Relaxed surfaces of GaSnS3 (P-31m)

Miller indices refer to the conventional cell with roughly a = 6.3 Å, c = 6.6 Å. A slab's termination, or an adsorbate's site, needn't be the most stable one. Unless it was free, the lattice is the bulk crystal's, which may come from another functional.

A (11-20) slab (8 Ga, 24 S and 8 Sn atoms), relaxed in r2SCAN+rVV10 with the first 20 atoms held:
40
Lattice="6.5703 0 0 0 10.8991 0 0 0 28.5521" pbc="T T F"
S 1.571 3.357 11.495
S 1.571 7.542 11.495
S 1.571 0 11.973
Ga 0 1.817 12.703
Sn 1.332 5.45 12.703
Sn 5.239 5.45 12.703
Ga 0 9.083 12.703
S 5 0 13.433
S 5 3.357 13.911
S 5 7.542 13.911
S 1.571 2.093 14.641
S 1.571 8.806 14.641
S 1.571 5.45 15.119
Sn 1.332 0 15.849
Sn 5.239 0 15.849
Ga 0 3.633 15.849
Ga 0 7.266 15.849
S 5 5.45 16.579
S 5 2.093 17.057
S 5 8.806 17.057
S 3.378 0 7.941
S 0.943 2.396 8.261
S 0.943 8.504 8.261
Sn 1.347 0 9.315
Sn 5.152 0 9.5
Ga 6.424 3.397 9.863
Ga 6.424 7.502 9.863
S 5.212 5.45 10.063
S 4.887 2.038 10.94
S 4.887 8.862 10.94
S 1.683 3.412 17.612
S 1.683 7.487 17.612
S 1.358 0 18.489
Ga 0.147 2.052 18.689
Ga 0.147 8.847 18.689
Sn 1.419 5.45 19.052
Sn 5.223 5.45 19.237
S 5.628 3.054 20.292
S 5.628 7.845 20.292
S 3.192 5.45 20.611

A (11-21) slab (10 Ga, 30 S and 10 Sn atoms), relaxed in r2SCAN+rVV10 with the first 18 atoms held:
50
Lattice="9.0975 0 0 -2.5688 8.7274 0 0 0 29.1673" pbc="T T F"
Sn 3.391 4.269 12.321
S -0.93 4.888 12.815
S 1.578 8.239 12.815
S -2.363 8.573 13.082
S 6.323 2.076 13.247
S 2.382 2.41 13.514
S 4.89 5.761 13.514
Sn 0.569 6.38 14.008
Ga 4.353 1.281 14.584
Ga 6.529 4.19 14.584
Sn -1.354 7.819 15.159
S -0.599 3.061 15.653
S 3.423 8.437 15.653
S 4.559 3.395 15.92
S 1.578 5.626 16.085
S 2.713 0.584 16.352
S 6.735 5.96 16.352
Sn 7.49 1.202 16.846
S 3.714 4.028 7.061
S 1.032 1.585 7.279
S 5.3 7.29 7.279
Ga 2.491 2.855 8.507
Ga 4.493 5.532 8.507
Sn -2.351 8.564 8.734
S 3.635 1.279 9.773
S 6.328 4.879 9.773
S 2.494 4.94 10.044
S -0.803 7.406 10.275
S 0.472 1.997 10.604
S 4.747 7.711 10.604
Sn 5.202 2.914 10.773
Sn 7.36 1.3 11.104
Ga 2.146 0.628 11.687
Ga 6.532 6.492 11.687
Ga -0.362 4.843 17.481
Ga 1.78 7.707 17.481
Sn 3.522 4.171 18.063
Sn 5.679 2.557 18.394
S 1.312 3.474 18.564
S 3.566 6.488 18.564
S 0.018 6.793 18.892
S 8.388 0.531 19.124
S 4.553 0.593 19.394
S 7.246 4.192 19.394
Sn 1.565 5.635 20.433
Ga -0.707 2.616 20.661
Ga 3.82 8.667 20.661
S 0.751 3.887 21.888
S 3.012 6.909 21.888
S 7.168 1.444 22.106

A (11-22) slab (10 Ga, 30 S and 10 Sn atoms), relaxed in r2SCAN+rVV10 with the first 22 atoms held:
50
Lattice="9.0975 0 0 0 10.8991 0 0 0 27.2872" pbc="T T F"
Ga 2.176 1.817 11.371
Ga 2.176 9.083 11.371
S 4.651 2.093 11.685
S 4.651 8.806 11.685
S 4.982 5.45 12.03
Sn 1.215 5.45 12.292
Sn 5.314 0 12.723
S 1.547 0 12.985
S 1.878 3.357 13.33
S 1.878 7.542 13.33
Ga 4.353 3.633 13.644
Ga 4.353 7.266 13.644
S 6.827 3.357 13.957
S 6.827 7.542 13.957
S 7.158 0 14.302
Sn 3.391 0 14.565
Sn 7.49 5.45 14.995
S 3.723 5.45 15.257
S 4.054 2.093 15.603
S 4.054 8.806 15.603
Ga 6.529 1.817 15.916
Ga 6.529 9.083 15.916
S 0.985 2.1 6.72
S 0.985 8.799 6.72
Sn 1.242 0 7.817
S 8.987 5.45 8.379
Ga 0.983 3.48 8.548
Ga 0.983 7.419 8.548
S 3.205 3.429 9.132
S 3.205 7.47 9.132
Sn 8.406 0 9.727
S 2.795 0 9.75
S 6.168 0 10.141
Sn 3.242 5.45 10.35
S 0.088 2.382 10.522
S 0.088 8.517 10.522
S 8.617 2.382 16.766
S 8.617 8.517 16.766
Sn 5.463 5.45 16.937
S 2.537 0 17.146
S 5.91 0 17.537
Sn 0.299 0 17.561
S 5.501 3.429 18.155
S 5.501 7.47 18.155
Ga 7.722 3.48 18.739
Ga 7.722 7.419 18.739
S 8.815 5.45 18.908
Sn 7.463 0 19.471
S 7.72 2.1 20.567
S 7.72 8.799 20.567

A (21-30) slab (12 Ga, 36 S and 12 Sn atoms), relaxed in r2SCAN+rVV10 with the first 24 atoms held:
60
Lattice="6.5703 0 0 0 16.6487 0 0 0 27.7428" pbc="T T F"
Ga 0 14.27 11.468
S 5 3.473 11.573
S 1.571 4.852 12.05
Ga 0 10.703 12.155
S 5 16.011 12.364
S 5 12.624 12.528
Sn 1.332 7.135 12.842
Sn 5.239 7.135 12.842
S 1.571 1.646 13.155
S 1.571 14.908 13.319
Ga 0 3.568 13.528
S 5 9.419 13.633
S 1.571 10.798 14.11
Ga 0 0 14.215
S 5 5.308 14.424
S 5 1.922 14.588
Sn 1.332 13.081 14.901
Sn 5.239 13.081 14.901
S 1.571 7.592 15.215
S 1.571 4.205 15.379
Ga 0 9.514 15.588
S 5 15.365 15.692
S 1.571 0.095 16.17
Ga 0 5.946 16.274
S 0.685 13.984 6.969
S 2.632 9.929 8.201
S 4.845 0.438 8.328
S 1.629 6.326 8.34
Sn 6.517 11.992 8.313
Ga 6.26 15.3 8.429
S 2.315 2.818 9.241
Ga 1.704 8.274 9.365
S 5.009 13.756 9.668
Ga 1.136 4.722 9.795
S 5.398 4.692 9.986
S 1.527 15.541 10.01
Sn 3.61 11.053 10.194
Sn 5.202 1.121 10.606
S 6.471 8.952 10.612
Sn 1.308 1.239 10.728
S 1.262 12.213 10.753
S 3.169 7.954 11.464
S 3.401 12.262 16.278
Sn 5.262 2.329 17.014
S 5.308 8.003 16.99
Sn 1.368 2.447 17.137
S 0.099 11.265 17.131
Sn 2.961 9.164 17.549
S 5.043 4.676 17.733
S 1.172 15.525 17.757
Ga 5.434 15.494 17.948
S 1.562 6.461 18.074
Ga 4.866 11.943 18.378
S 4.255 0.75 18.502
Ga 0.31 4.916 19.314
S 1.726 3.129 19.415
Sn 0.053 8.224 19.429
S 4.942 13.891 19.403
S 3.938 10.287 19.542
S 5.885 6.232 20.774

A (2-1-11) slab (10 Ga, 30 S and 10 Sn atoms), relaxed in r2SCAN+rVV10 with the first 20 atoms held:
50
Lattice="9.0975 0 0 2.5688 8.7274 0 0 0 28.0775" pbc="T T F"
Sn 1.607 1.202 12.261
S 5.375 1.407 12.424
S 2.867 4.759 12.424
Ga 9.49 4.831 12.836
S 7.015 5.248 12.815
Ga 7.314 7.74 12.836
S 9.789 7.323 12.856
S 8.86 2.436 13.247
S 4.839 7.812 13.247
Sn 3.531 2.641 13.411
Sn 6.352 4.752 15.098
S 10.12 4.957 15.262
S 7.612 8.308 15.262
S 0.094 0.07 15.653
S 2.867 2.145 15.694
Ga 9.49 2.562 15.673
Ga 5.138 8.38 15.673
S 7.015 2.634 16.085
S 4.508 5.986 16.085
Sn 8.276 6.191 16.249
S 11.214 8.389 6.308
Sn 5.016 3.752 7.218
S 8.715 6.52 7.27
Ga 6.738 0.139 7.413
S 4.697 1.152 7.375
S 2.431 4.18 7.375
Ga 2.036 6.424 7.413
S 7.253 1.121 9.525
S 3.124 6.642 9.525
Sn 8.301 6.21 9.617
S 4.999 3.74 9.787
Ga 4.743 1.367 9.946
S 2.244 1.678 9.926
Ga 2.651 4.164 9.946
S 9.233 4.157 10.434
S 6.595 7.684 10.434
Sn 10.321 7.721 10.549
Sn 10.283 7.692 17.403
S 9.84 3.008 18.084
S 5.664 8.59 18.084
Ga 7.389 3.196 18.494
Ga 5.152 6.186 18.494
Sn 0.821 0.614 18.563
S 7.6 5.685 18.581
S 4.991 3.734 19.004
S 7.424 0.804 19.081
S 2.867 6.895 19.081
Sn 6.144 4.596 20.979
S 7.954 3.223 21.123
S 5.338 6.72 21.123

A (0001) slab (4 Ga, 12 S and 4 Sn atoms), relaxed in r2SCAN+rVV10:
20
Lattice="6.2926 0 0 -3.1463 5.4496 0 0 0 23.9917" pbc="T T F"
S 3.882 0 7.132
S 1.206 2.088 7.132
S -1.941 3.362 7.132
Sn 0 0 7.42
Ga 3.146 1.817 8.696
Ga 0 3.633 8.696
Sn 0 0 10.082
S 2.423 0 10.276
S -1.211 2.098 10.276
S 1.935 3.351 10.276
S 3.87 0 13.716
S 1.211 2.098 13.716
S -1.935 3.351 13.716
Sn 0 0 13.91
Ga 3.146 1.817 15.295
Ga 0 3.633 15.295
Sn 0 0 16.571
S 2.411 0 16.86
S -1.206 2.088 16.86
S 1.941 3.362 16.86
